Relaxed structures from a DFT study of N on O's site in amorphous In-Ga oxide (In:Ga = 1:1)

They can include metastable forms and reference structures, such as a clean host or a free molecule. Learned potentials proposed many of the starting structures, and made any amorphous part.

A periodic cell (Ga36In36NO107, charge +1), relaxed in r2SCAN:
180
Lattice="13.1988 0 0 0 13.1988 0 0 0 13.1988" pbc="T T T"
O 6.343 3.539 0.124
In 12.412 9.455 0.205
Ga 7.396 12.26 0.152
In 6.992 7.581 0.274
In 4.843 10.008 0.277
Ga 6.047 1.704 0.51
Ga 5.065 4.799 0.506
O 8.951 6.787 0.521
Ga 10.426 12.981 0.514
O 0.637 3.779 0.601
O 2.29 6.133 0.68
O 2.986 8.991 0.664
O 1.292 11.745 0.928
O 11.569 11.66 1.242
In 8.888 3.125 1.334
O 6.594 9.333 1.319
O 12.813 1.136 1.405
O 10.69 9.057 1.42
O 5.775 6.196 1.54
O 3.847 11.32 1.452
O 12.042 6.792 1.56
O 4.814 0.987 1.724
O 10.927 3.568 1.669
Ga 10.214 7.282 1.732
O 9.918 1.033 1.821
O 3.867 4.043 1.812
Ga 2.219 10.254 1.804
Ga 13.117 12.559 1.78
In 12.61 4.869 1.856
O 0.48 9.213 1.868
O 7.106 12.27 1.992
O 7.276 2.058 2.152
Ga 11.593 2.058 2.505
Ga 4.049 2.363 2.626
In 2.836 5.868 2.664
In 5.096 12.223 2.768
O 8.227 4.436 2.907
In 10.649 10.398 2.928
Ga 12.855 7.901 3.015
Ga 6.977 9.533 3.098
In 8.323 0.403 3.24
O 12.966 3.428 3.35
Ga 5.874 6.407 3.405
O 2.556 1.637 3.476
O 0.928 6.572 3.461
N 10.082 7.037 3.625
O 2.518 10.194 3.633
O 13.109 12.373 3.578
Ga 6.925 3.241 3.698
O 4.168 7.103 3.671
O 7.061 7.755 3.751
O 8.678 9.911 3.829
O 5.474 10.28 3.791
O 10.151 12.211 3.839
Ga 1.41 2.954 4.017
O 5.174 2.618 4.063
Ga 9.312 5.338 4.069
O 2.502 4.442 4.225
O 11.457 7.087 4.173
O 12.359 9.564 4.166
O 11.373 1.514 4.271
O 8.049 2.052 4.635
O 6.117 4.946 4.564
In 0.862 10.812 4.649
Ga 11.71 12.973 4.629
In 4.017 9.009 4.706
O 4.705 12.86 4.68
O 7.677 12.509 4.948
O 10.469 4.334 5.034
In 8.687 8.036 5.121
In 2.996 0.627 5.371
In 12.1 3.138 5.471
In 4.276 3.859 5.493
In 1.37 6.241 5.529
In 9.261 11.302 5.602
O 0.829 2.276 5.658
O 8.474 5.972 5.706
O 2.376 8.124 5.701
O 1.57 12.444 5.764
Ga 6.109 12.751 5.86
O 10.081 9.294 6.083
O 11.604 11.973 6.113
In 12.091 9.044 6.292
Ga 7.74 1.946 6.448
O 0.009 4.767 6.366
Ga 6.862 5.342 6.511
O 3.348 2.242 6.637
O 5.461 6.796 6.622
O 4.912 9.533 6.628
O 6.068 1.225 6.698
Ga 9.72 4.359 6.728
O 2.86 5.097 6.689
O 0.681 10.154 6.677
O 8.037 3.694 6.876
O 0.1 7.453 6.963
O 7.774 8.614 6.997
O 5.468 4.237 7.146
O 10.949 2.977 7.256
In 1.617 3.386 7.338
Ga 1.82 8.754 7.401
O 6.37 11.704 7.364
Ga 1.837 11.762 7.449
O 3.703 12.627 7.385
Ga 6.046 8.329 7.476
O 8.747 0.963 7.63
Ga 4.064 6.126 7.658
O 9.426 11.476 7.662
Ga 4.673 10.995 7.801
O 10.283 5.548 8.046
In 12.356 5.87 8.015
O 2.853 10.305 8.071
In 9.312 9.404 8.229
In 11.648 11.883 8.2
In 4.605 1.174 8.257
O 2.89 7.428 8.288
O 11.552 9.719 8.343
Ga 10.175 1.828 8.437
O 7.186 5.631 8.437
In 7.846 12.457 8.723
O 0.702 12.368 8.761
O 0.912 4.862 8.877
O 1.065 2.23 9.047
Ga 5.815 4.236 9.006
O 11.394 0.589 9.064
Ga 8.787 6.143 9.06
O 4.407 2.97 9.23
O 5.826 8.229 9.324
O 4.497 5.557 9.391
O 1.168 8.953 9.414
O 9.42 7.785 9.542
O 6.228 0.395 9.697
O 4.874 10.815 9.738
Ga 1.408 0.564 9.794
In 1.61 6.79 9.777
O 8.167 10.533 9.769
O 12.593 6.983 9.885
O 3.266 0.588 9.975
O 9.5 2.611 9.951
In 12.482 9.389 10.209
In 2.954 9.788 10.181
Ga 0.722 3.638 10.288
O 11.101 11.416 10.414
O 6.715 3.456 10.475
O 8.894 13.123 10.494
Ga 10.727 0.033 10.704
In 6.535 9.675 10.685
In 7.707 1.609 10.837
O 8.821 5.466 10.817
In 4.963 6.93 10.814
O 12.336 3.174 11.135
In 4.737 12.633 11.059
In 3.883 2.628 11.164
In 10.406 3.963 11.243
O 2.961 7.741 11.199
O 1.082 5.397 11.408
In 9.501 10.464 11.463
O 0.832 0.264 11.58
O 1.838 2.895 11.651
Ga 12.72 6.399 11.684
In 9.636 7.29 11.695
O 11.039 8.94 11.747
O 3.041 11.265 11.671
Ga 7.404 4.489 11.846
O 0.211 10.463 11.845
O 8.155 8.84 11.965
O 11.137 5.748 12.15
O 6.337 5.983 12.137
O 5.418 8.548 12.114
O 4.889 1.219 12.225
Ga 1.367 11.813 12.25
O 11.199 0.731 12.333
O 3.859 4.535 12.274
O 6.118 11.39 12.288
O 8.84 3.445 12.523
O 0.345 7.833 12.467
In 13.175 1.948 12.661
O 7.474 0.848 12.85
Ga 2.047 4.529 12.827
Ga 2.126 7.71 12.932
O 9.159 11.736 13.119

A periodic cell (Ga36In36NO107, charge +1), relaxed in HSE06:
180
Lattice="13.1988 0 0 0 13.1988 0 0 0 13.1988" pbc="T T T"
O 6.322 3.537 0.108
Ga 7.39 12.278 0.13
In 12.424 9.438 0.203
In 6.996 7.57 0.253
In 4.863 9.994 0.29
Ga 6.026 1.708 0.494
Ga 5.048 4.784 0.522
O 8.963 6.828 0.504
Ga 10.423 12.965 0.523
O 0.627 3.766 0.588
O 2.99 8.998 0.642
O 2.301 6.127 0.69
O 1.284 11.734 0.928
O 6.594 9.299 1.32
O 11.557 11.658 1.269
O 12.8 1.12 1.397
In 8.884 3.12 1.351
O 5.799 6.18 1.528
O 10.743 9.043 1.456
O 3.858 11.302 1.453
O 12.044 6.74 1.571
O 4.812 1.004 1.729
O 10.919 3.521 1.684
Ga 10.226 7.277 1.727
O 9.906 0.997 1.845
O 3.871 4.053 1.845
In 12.581 4.818 1.835
Ga 2.221 10.241 1.797
Ga 13.114 12.548 1.787
O 0.48 9.194 1.862
O 7.09 12.292 1.969
O 7.276 2.066 2.15
Ga 11.591 2.02 2.522
Ga 4.05 2.37 2.645
In 2.822 5.873 2.681
In 5.095 12.221 2.758
O 8.244 4.42 2.927
Ga 12.858 7.885 3.012
In 10.687 10.384 2.958
Ga 6.97 9.505 3.099
In 8.299 0.401 3.232
O 12.971 3.422 3.35
Ga 5.875 6.402 3.393
O 2.561 1.655 3.505
O 0.949 6.6 3.496
N 10.087 7.026 3.614
O 4.176 7.112 3.641
O 2.506 10.169 3.627
O 13.103 12.366 3.582
Ga 6.927 3.239 3.707
O 7.059 7.744 3.764
O 8.677 9.894 3.821
O 5.468 10.265 3.772
O 10.162 12.17 3.894
Ga 1.41 2.969 4.039
O 5.175 2.634 4.077
Ga 9.319 5.336 4.08
O 11.437 7.114 4.148
O 2.507 4.45 4.239
O 12.382 9.567 4.179
O 11.399 1.493 4.288
O 8.031 2.028 4.635
O 6.119 4.95 4.562
In 0.876 10.826 4.647
In 4.014 9.004 4.696
O 4.709 12.863 4.664
Ga 11.714 12.951 4.662
O 7.653 12.494 4.922
O 10.479 4.339 5.045
In 8.703 8.024 5.11
In 3.019 0.631 5.375
In 12.096 3.141 5.479
In 4.273 3.859 5.507
In 1.365 6.253 5.549
In 9.195 11.254 5.578
O 0.817 2.308 5.676
O 8.48 5.976 5.707
O 2.416 8.1 5.725
O 1.614 12.439 5.754
Ga 6.102 12.755 5.856
O 10.093 9.283 6.077
O 11.703 11.955 6.143
In 12.106 9.1 6.308
Ga 7.734 1.946 6.45
O 0.005 4.785 6.375
Ga 6.863 5.344 6.506
O 3.338 2.244 6.641
O 5.465 6.796 6.641
O 4.909 9.54 6.622
O 6.065 1.219 6.702
Ga 9.724 4.356 6.733
O 2.857 5.094 6.703
O 0.724 10.15 6.666
O 8.04 3.695 6.847
O 0.088 7.477 6.956
O 7.776 8.646 6.966
O 5.469 4.241 7.147
O 10.929 2.959 7.249
In 1.605 3.4 7.343
Ga 1.844 8.756 7.402
O 6.37 11.707 7.356
Ga 1.839 11.763 7.446
O 3.717 12.63 7.391
Ga 6.055 8.341 7.458
O 9.412 11.474 7.618
O 8.726 0.978 7.652
Ga 4.064 6.126 7.665
Ga 4.675 10.997 7.804
O 10.301 5.539 8.047
In 12.362 5.898 8.01
O 2.859 10.31 8.083
In 9.31 9.409 8.213
In 11.631 11.901 8.203
In 4.605 1.177 8.261
O 2.88 7.416 8.303
O 7.208 5.618 8.425
O 11.553 9.747 8.35
Ga 10.161 1.833 8.453
O 0.711 12.387 8.748
In 7.844 12.452 8.709
O 0.89 4.872 8.887
O 1.06 2.244 9.046
Ga 5.827 4.242 9.008
O 11.369 0.585 9.072
Ga 8.801 6.14 9.053
O 4.446 2.958 9.255
O 5.85 8.247 9.31
O 4.522 5.567 9.393
O 1.173 8.966 9.431
O 9.423 7.791 9.515
O 6.215 0.38 9.69
O 4.871 10.814 9.743
Ga 1.406 0.574 9.788
In 1.605 6.802 9.788
O 8.173 10.537 9.757
O 12.607 7.002 9.88
O 3.261 0.6 9.97
O 9.506 2.604 9.982
In 12.482 9.4 10.207
In 2.95 9.797 10.182
Ga 0.699 3.642 10.289
O 11.073 11.423 10.41
O 6.755 3.463 10.463
O 8.872 13.135 10.47
Ga 10.698 0.033 10.711
In 6.54 9.691 10.675
In 7.678 1.6 10.808
O 8.829 5.477 10.809
In 4.985 6.958 10.789
In 4.72 12.632 11.053
In 3.856 2.616 11.165
O 12.322 3.182 11.154
O 2.975 7.74 11.194
In 10.394 3.971 11.258
O 1.078 5.409 11.411
In 9.502 10.455 11.455
O 0.829 0.272 11.576
O 1.821 2.901 11.638
O 3.009 11.284 11.638
Ga 12.722 6.415 11.676
In 9.637 7.298 11.674
O 11.042 8.939 11.742
Ga 7.4 4.495 11.85
O 8.16 8.845 11.94
O 0.175 10.478 11.851
O 11.137 5.765 12.118
O 6.338 5.995 12.112
O 5.432 8.564 12.1
O 4.862 1.21 12.219
Ga 1.347 11.816 12.247
O 11.188 0.71 12.338
O 3.842 4.495 12.301
O 6.103 11.395 12.291
O 0.359 7.832 12.472
O 8.848 3.516 12.567
In 13.165 1.94 12.654
O 7.451 0.864 12.824
Ga 2.033 4.529 12.824
Ga 2.141 7.697 12.929
O 9.149 11.748 13.089

A periodic cell (Ga36In36O108), relaxed in r2SCAN:
180
Lattice="13.1988 0 0 0 13.1988 0 0 0 13.1988" pbc="T T T"
O 6.318 3.506 0.073
Ga 7.435 12.262 0.114
In 7.04 7.563 0.244
In 12.335 9.662 0.23
In 4.87 10.033 0.249
O 0.66 3.813 0.436
Ga 10.484 12.978 0.386
Ga 6.016 1.668 0.494
Ga 5.084 4.777 0.519
O 2.316 6.179 0.646
O 9.064 6.94 0.564
O 3.009 9.035 0.681
O 11.778 11.725 0.86
O 1.488 11.89 1.008
O 12.928 1.168 1.303
In 8.9 2.89 1.265
O 10.937 3.481 1.27
In 12.414 4.958 1.322
O 6.584 9.254 1.357
O 5.862 6.145 1.525
O 4.002 11.228 1.626
O 4.771 0.964 1.697
O 9.83 0.954 1.653
Ga 13.156 12.587 1.721
O 3.871 4.047 1.793
O 12.005 6.877 1.85
O 10.707 9.258 1.799
O 0.531 9.402 1.802
Ga 10.215 7.48 1.876
Ga 2.305 10.331 1.858
O 7.103 12.218 1.919
O 7.216 1.97 2.124
Ga 11.805 2.239 2.325
Ga 3.993 2.336 2.589
In 2.86 5.876 2.624
O 8.303 4.248 2.866
Ga 13.17 7.99 2.861
In 5.219 12.271 2.887
O 12.916 3.664 3.054
Ga 6.919 9.357 3.128
In 8.331 0.295 3.195
O 2.381 1.791 3.305
Ga 5.881 6.324 3.399
O 1.091 6.697 3.486
O 12.921 12.283 3.495
O 9.796 6.873 3.555
O 4.212 7.104 3.611
In 10.666 10.301 3.604
Ga 6.924 3.127 3.661
O 2.399 10.148 3.716
Ga 1.267 3.172 3.835
O 7.034 7.654 3.85
O 9.936 12.244 3.809
O 11.344 1.564 3.909
O 5.134 2.58 4.027
Ga 9.334 5.157 4.045
O 5.559 10.232 3.966
O 8.573 9.773 4.104
O 2.495 4.503 4.224
O 12.439 9.009 4.236
O 6.146 4.862 4.546
Ga 11.476 12.997 4.548
O 8.062 1.947 4.61
O 4.263 12.974 4.564
In 3.985 8.994 4.691
In 0.66 10.793 4.665
O 6.989 12.538 4.675
O 10.551 4.259 5.06
In 2.543 0.771 5.21
In 8.721 7.846 5.188
O 0.829 2.288 5.449
In 4.272 3.797 5.493
In 1.4 6.199 5.532
O 11.672 11.06 5.51
In 11.946 2.676 5.588
O 8.498 5.826 5.69
O 2.526 8.001 5.776
In 7.774 10.92 5.75
O 1.43 12.409 5.859
Ga 5.555 12.955 5.883
O 11.606 0.515 6.221
O 0.016 4.67 6.314
Ga 7.75 1.876 6.418
Ga 6.889 5.241 6.504
O 10.253 8.315 6.497
In 12.145 9.021 6.457
O 3.258 2.205 6.603
O 5.533 6.764 6.642
O 6.012 1.351 6.688
Ga 9.737 4.368 6.734
O 2.91 5.081 6.69
O 4.903 9.526 6.651
O 0.794 10.055 6.698
O 7.676 8.935 6.811
O 8.073 3.614 6.866
O 0.22 7.385 7.037
O 5.473 4.212 7.148
O 6.429 11.723 7.216
O 4.001 12.631 7.232
In 1.568 3.389 7.261
O 9.22 11.344 7.256
O 10.988 3.072 7.403
Ga 1.929 8.694 7.407
In 11.242 12.08 7.431
Ga 6.041 8.322 7.468
Ga 1.694 11.62 7.477
O 8.751 0.928 7.634
Ga 4.093 6.11 7.666
Ga 4.705 10.978 7.821
O 10.29 5.552 8.045
In 12.366 5.772 7.966
O 2.897 10.328 8.117
In 4.563 1.231 8.246
In 9.4 9.342 8.183
O 11.515 10.094 8.316
Ga 10.212 1.79 8.424
O 7.278 5.583 8.426
O 2.973 7.443 8.379
In 7.877 12.434 8.688
O 0.99 4.851 8.822
O 11.322 0.399 8.944
O 1.084 2.183 8.987
Ga 5.876 4.245 9.003
O 0.861 12.217 8.966
Ga 8.859 6.111 9.11
O 4.439 3.009 9.232
O 5.935 8.194 9.306
O 4.583 5.572 9.392
O 1.107 9.001 9.424
O 9.38 7.796 9.583
O 6.281 0.393 9.652
In 1.535 6.852 9.742
O 8.252 10.51 9.685
O 4.947 10.805 9.717
Ga 1.488 0.544 9.782
O 12.534 6.845 9.845
O 3.341 0.56 9.911
O 9.582 2.552 9.976
Ga 0.791 3.644 10.211
In 2.902 9.848 10.232
In 12.587 10.002 10.153
O 6.782 3.453 10.446
O 8.92 13.065 10.451
Ga 10.766 0.011 10.643
In 6.597 9.66 10.653
In 7.786 1.597 10.808
In 4.941 6.951 10.825
O 11.177 11.433 10.793
O 8.991 5.458 10.876
O 12.399 3.183 11.033
In 4.828 12.642 11.015
In 3.964 2.684 11.169
O 2.932 7.817 11.199
In 10.48 3.897 11.332
O 1.121 5.477 11.359
In 9.501 10.44 11.483
O 0.961 0.292 11.594
O 1.922 2.954 11.556
Ga 12.733 6.483 11.647
In 9.733 7.311 11.735
O 3.197 11.293 11.737
Ga 7.43 4.471 11.844
O 11.101 8.961 11.793
O 0.483 10.457 11.901
O 8.172 8.837 11.954
O 6.436 6.009 12.075
O 5.451 8.549 12.101
O 11.189 0.858 12.223
O 4.859 1.205 12.212
O 3.919 4.618 12.242
O 6.178 11.361 12.245
Ga 1.532 11.889 12.342
O 11.317 5.655 12.409
O 8.818 3.387 12.481
In 0.016 1.951 12.563
O 0.28 7.831 12.637
Ga 2.086 4.608 12.739
O 7.444 0.846 12.794
Ga 2.092 7.795 12.938
O 9.174 11.74 13.079

A periodic cell (Ga36In36NO107, net moment 1 μB), relaxed in r2SCAN:
180
Lattice="13.1988 0 0 0 13.1988 0 0 0 13.1988" pbc="T T T"
O 6.319 3.49 0.081
Ga 7.475 12.252 0.102
In 7.017 7.553 0.244
In 12.369 9.682 0.178
In 4.87 10.043 0.256
O 0.646 3.823 0.425
Ga 10.519 12.975 0.371
Ga 6.023 1.65 0.502
Ga 5.078 4.757 0.517
O 9.039 6.93 0.565
O 2.338 6.177 0.653
O 3.011 9.044 0.693
O 11.848 11.752 0.816
O 1.56 11.903 1.044
O 12.958 1.181 1.292
In 8.904 2.877 1.265
O 10.939 3.488 1.255
In 12.392 4.995 1.272
O 6.574 9.238 1.373
O 5.842 6.13 1.519
O 9.816 0.947 1.613
O 4.773 0.946 1.719
O 4.062 11.155 1.742
Ga 0.005 12.599 1.717
O 3.885 4.039 1.812
Ga 10.222 7.538 1.825
O 10.733 9.306 1.792
O 0.542 9.435 1.803
O 12.014 6.9 1.879
Ga 2.324 10.316 1.906
O 7.129 12.207 1.903
O 7.216 1.941 2.128
Ga 11.863 2.286 2.301
Ga 3.992 2.333 2.594
In 2.888 5.902 2.634
O 8.277 4.207 2.879
Ga 13.189 8.021 2.866
In 5.271 12.3 2.907
O 12.933 3.715 3.035
Ga 6.985 9.281 3.121
In 8.368 0.28 3.172
O 2.372 1.805 3.306
Ga 5.911 6.291 3.391
O 1.136 6.746 3.495
N 9.787 6.894 3.541
O 13.003 12.334 3.501
O 4.265 7.12 3.622
In 10.651 10.277 3.627
Ga 6.911 3.089 3.669
O 9.995 12.252 3.704
Ga 1.27 3.208 3.831
O 7.171 7.551 3.769
O 2.417 10.131 3.766
O 11.357 1.593 3.858
Ga 9.321 5.128 4.038
O 5.125 2.528 4.052
O 8.582 9.755 4.14
O 5.716 10.151 4.117
O 2.513 4.521 4.222
O 12.462 9.009 4.263
O 6.125 4.83 4.548
Ga 11.504 13.021 4.469
O 8.044 1.916 4.63
O 6.976 12.537 4.618
O 4.237 12.907 4.62
In 4.014 8.981 4.735
In 0.672 10.818 4.701
O 10.523 4.231 5.069
In 2.507 0.78 5.192
In 8.794 7.823 5.254
O 0.813 2.316 5.437
In 4.266 3.793 5.496
In 1.401 6.223 5.541
O 11.653 11.072 5.47
In 11.925 2.675 5.574
O 8.478 5.791 5.715
In 7.518 10.78 5.717
O 2.564 7.99 5.824
Ga 5.608 13.026 5.816
O 1.376 12.461 5.895
O 11.544 0.541 6.152
O 0.006 4.698 6.299
Ga 7.755 1.869 6.439
Ga 6.875 5.229 6.527
In 12.176 9.074 6.49
O 3.242 2.192 6.599
O 10.306 8.3 6.584
O 5.991 1.362 6.713
Ga 9.722 4.359 6.749
O 2.898 5.062 6.694
O 5.5 6.741 6.654
O 4.959 9.529 6.685
O 0.838 10.096 6.722
O 7.668 8.861 6.835
O 8.068 3.59 6.919
O 0.228 7.407 7.054
O 5.471 4.185 7.155
O 9.076 11.301 7.183
O 6.315 11.805 7.179
In 1.546 3.389 7.257
In 11.056 12.12 7.307
O 10.995 3.07 7.409
Ga 1.925 8.702 7.44
O 3.763 12.58 7.378
Ga 6.032 8.267 7.513
Ga 1.884 11.701 7.485
O 8.769 0.898 7.626
Ga 4.06 6.092 7.687
Ga 4.691 10.973 7.854
O 10.276 5.549 8.048
In 12.352 5.784 7.954
In 4.508 1.212 8.249
In 9.407 9.357 8.202
O 2.929 10.261 8.162
O 11.504 10.23 8.277
Ga 10.219 1.791 8.431
O 7.262 5.59 8.438
O 2.953 7.417 8.41
In 7.851 12.417 8.674
O 0.978 4.833 8.812
O 11.302 0.36 8.913
O 1.079 2.153 8.988
Ga 5.866 4.227 9.01
O 0.948 12.146 9.037
Ga 8.852 6.114 9.114
O 4.433 2.989 9.239
O 5.915 8.183 9.342
O 4.579 5.553 9.402
O 1.105 9.023 9.423
O 6.271 0.386 9.634
O 9.353 7.801 9.598
In 1.49 6.868 9.75
O 8.27 10.512 9.695
O 4.984 10.815 9.735
Ga 1.501 0.55 9.833
O 12.51 6.8 9.84
In 12.844 10.483 9.924
O 3.346 0.577 9.974
O 9.583 2.546 9.979
Ga 0.779 3.645 10.203
In 2.927 9.817 10.274
O 6.78 3.441 10.448
O 8.906 13.064 10.425
Ga 10.744 0.007 10.63
In 6.61 9.651 10.675
In 7.786 1.592 10.8
In 4.924 6.933 10.841
O 11.22 11.443 10.834
O 8.992 5.444 10.875
O 12.39 3.173 11.016
In 4.86 12.639 11.032
In 3.95 2.663 11.177
O 2.921 7.809 11.212
In 10.481 3.893 11.339
O 1.104 5.49 11.363
O 1.906 2.952 11.545
In 9.555 10.384 11.493
O 0.977 0.278 11.628
Ga 12.71 6.522 11.648
In 9.696 7.294 11.748
Ga 7.426 4.458 11.848
O 3.263 11.276 11.783
O 0.551 10.493 11.853
O 8.138 8.834 11.962
O 11.015 8.904 11.959
O 6.426 5.992 12.076
O 5.428 8.541 12.115
O 11.191 0.871 12.198
O 4.853 1.196 12.238
O 3.908 4.595 12.247
O 6.195 11.353 12.26
O 11.33 5.644 12.435
Ga 1.602 11.892 12.387
O 8.816 3.381 12.483
In 0.011 1.957 12.552
Ga 2.073 4.617 12.732
O 0.288 7.836 12.66
O 7.44 0.835 12.778
Ga 2.098 7.795 12.954
O 9.21 11.74 13.046

A periodic cell (Ga36In36NO107, net moment 1 μB), relaxed in HSE06:
180
Lattice="13.1988 0 0 0 13.1988 0 0 0 13.1988" pbc="T T T"
O 6.283 3.488 0.063
Ga 7.453 12.265 0.081
In 7.022 7.538 0.245
In 12.372 9.678 0.175
In 4.898 10.019 0.279
O 0.621 3.82 0.399
Ga 10.495 12.958 0.366
Ga 6.008 1.656 0.498
Ga 5.051 4.745 0.541
O 9.042 6.949 0.573
O 2.338 6.177 0.663
O 3.021 9.05 0.673
O 11.824 11.742 0.814
O 1.539 11.889 1.018
In 12.377 4.995 1.24
O 12.974 1.167 1.269
In 8.939 2.857 1.302
O 10.969 3.461 1.291
O 6.579 9.21 1.383
O 5.853 6.112 1.52
O 9.749 0.901 1.596
O 4.758 0.977 1.728
O 4.052 11.165 1.708
Ga 13.188 12.583 1.698
O 3.874 4.054 1.848
Ga 10.233 7.531 1.833
O 10.747 9.293 1.823
O 0.546 9.415 1.783
O 12.021 6.883 1.887
Ga 2.318 10.313 1.881
O 7.083 12.231 1.879
O 7.209 1.959 2.119
Ga 11.975 2.317 2.316
Ga 3.987 2.351 2.626
In 2.874 5.911 2.647
O 8.314 4.177 2.913
Ga 13.189 8.022 2.867
In 5.235 12.307 2.885
O 12.998 3.744 3.019
Ga 6.966 9.267 3.138
In 8.337 0.258 3.158
O 2.377 1.836 3.367
Ga 5.91 6.288 3.395
O 1.148 6.77 3.516
N 9.79 6.879 3.549
O 12.982 12.298 3.477
O 4.265 7.121 3.61
In 10.641 10.275 3.631
Ga 6.919 3.082 3.674
O 2.413 10.131 3.742
O 9.976 12.242 3.692
O 11.418 1.576 3.83
O 7.163 7.547 3.786
Ga 1.282 3.242 3.9
O 5.127 2.559 4.069
Ga 9.344 5.111 4.068
O 8.57 9.747 4.146
O 5.677 10.14 4.087
O 2.53 4.55 4.256
O 12.475 9.027 4.256
Ga 11.492 12.999 4.439
O 8.021 1.877 4.627
O 6.141 4.838 4.557
O 6.979 12.5 4.615
O 4.254 12.929 4.609
In 4.002 8.981 4.721
In 0.682 10.823 4.684
O 10.552 4.207 5.088
In 2.535 0.794 5.219
In 8.794 7.817 5.253
O 0.788 2.349 5.484
In 4.284 3.811 5.522
O 11.635 11.071 5.459
In 11.896 2.604 5.596
In 1.422 6.246 5.556
O 8.504 5.791 5.729
In 7.55 10.782 5.727
O 2.576 8.001 5.833
Ga 5.621 13.007 5.809
O 1.4 12.468 5.867
O 11.509 0.513 6.123
O 0.046 4.766 6.321
Ga 7.748 1.864 6.439
Ga 6.899 5.22 6.538
In 12.174 9.095 6.47
O 3.236 2.214 6.61
O 10.303 8.332 6.565
O 5.992 1.337 6.716
O 2.922 5.069 6.718
O 5.516 6.728 6.689
O 4.958 9.526 6.68
O 0.841 10.114 6.699
Ga 9.752 4.348 6.763
O 7.674 8.866 6.829
O 8.096 3.583 6.891
O 0.232 7.457 7.057
O 5.508 4.162 7.165
O 9.075 11.301 7.197
O 6.323 11.789 7.173
In 1.542 3.425 7.267
In 11.044 12.113 7.299
O 10.984 3.032 7.42
Ga 1.912 8.712 7.44
O 3.774 12.586 7.364
Ga 6.039 8.277 7.505
Ga 1.881 11.706 7.466
O 8.74 0.9 7.645
Ga 4.066 6.108 7.711
Ga 4.689 10.973 7.841
In 12.381 5.83 7.957
O 10.317 5.542 8.05
O 2.925 10.271 8.145
In 4.513 1.219 8.246
In 9.414 9.357 8.201
O 11.515 10.237 8.257
O 7.302 5.571 8.44
O 2.94 7.42 8.415
Ga 10.189 1.779 8.459
In 7.839 12.403 8.676
O 0.972 4.845 8.831
O 11.27 0.339 8.906
O 1.068 2.169 8.979
Ga 5.889 4.23 9.021
O 0.937 12.167 9.004
Ga 8.886 6.113 9.112
O 4.484 2.971 9.274
O 5.923 8.197 9.337
O 4.606 5.559 9.411
O 1.119 9.049 9.43
O 6.256 0.363 9.633
O 9.378 7.803 9.586
O 8.264 10.503 9.698
O 4.974 10.808 9.725
Ga 1.495 0.562 9.811
O 12.538 6.825 9.844
In 1.501 6.886 9.77
O 3.338 0.585 9.949
In 12.849 10.504 9.9
O 9.575 2.527 10.015
Ga 0.757 3.645 10.202
In 2.947 9.815 10.249
O 6.829 3.447 10.447
O 8.885 13.066 10.407
Ga 10.718 13.174 10.625
In 6.606 9.659 10.674
In 7.752 1.572 10.775
In 4.956 6.951 10.83
O 11.182 11.407 10.789
O 9.024 5.454 10.87
O 12.37 3.181 11.026
In 4.831 12.636 11.024
In 3.922 2.65 11.184
O 2.945 7.815 11.205
In 10.464 3.896 11.35
O 1.108 5.508 11.369
O 1.888 2.955 11.531
In 9.547 10.357 11.501
O 0.97 0.289 11.603
Ga 12.715 6.535 11.649
O 3.217 11.29 11.724
In 9.685 7.288 11.755
O 0.487 10.526 11.844
Ga 7.413 4.444 11.881
O 8.129 8.818 11.946
O 10.99 8.887 12.007
O 6.439 5.999 12.065
O 5.44 8.544 12.114
O 11.188 0.828 12.189
O 4.826 1.183 12.233
O 3.885 4.558 12.277
O 6.167 11.351 12.258
O 11.348 5.645 12.437
Ga 1.576 11.895 12.36
In 13.195 1.946 12.533
O 8.834 3.457 12.556
O 0.307 7.85 12.642
Ga 2.055 4.617 12.732
O 7.41 0.842 12.751
Ga 2.112 7.788 12.949
O 9.181 11.736 13.018
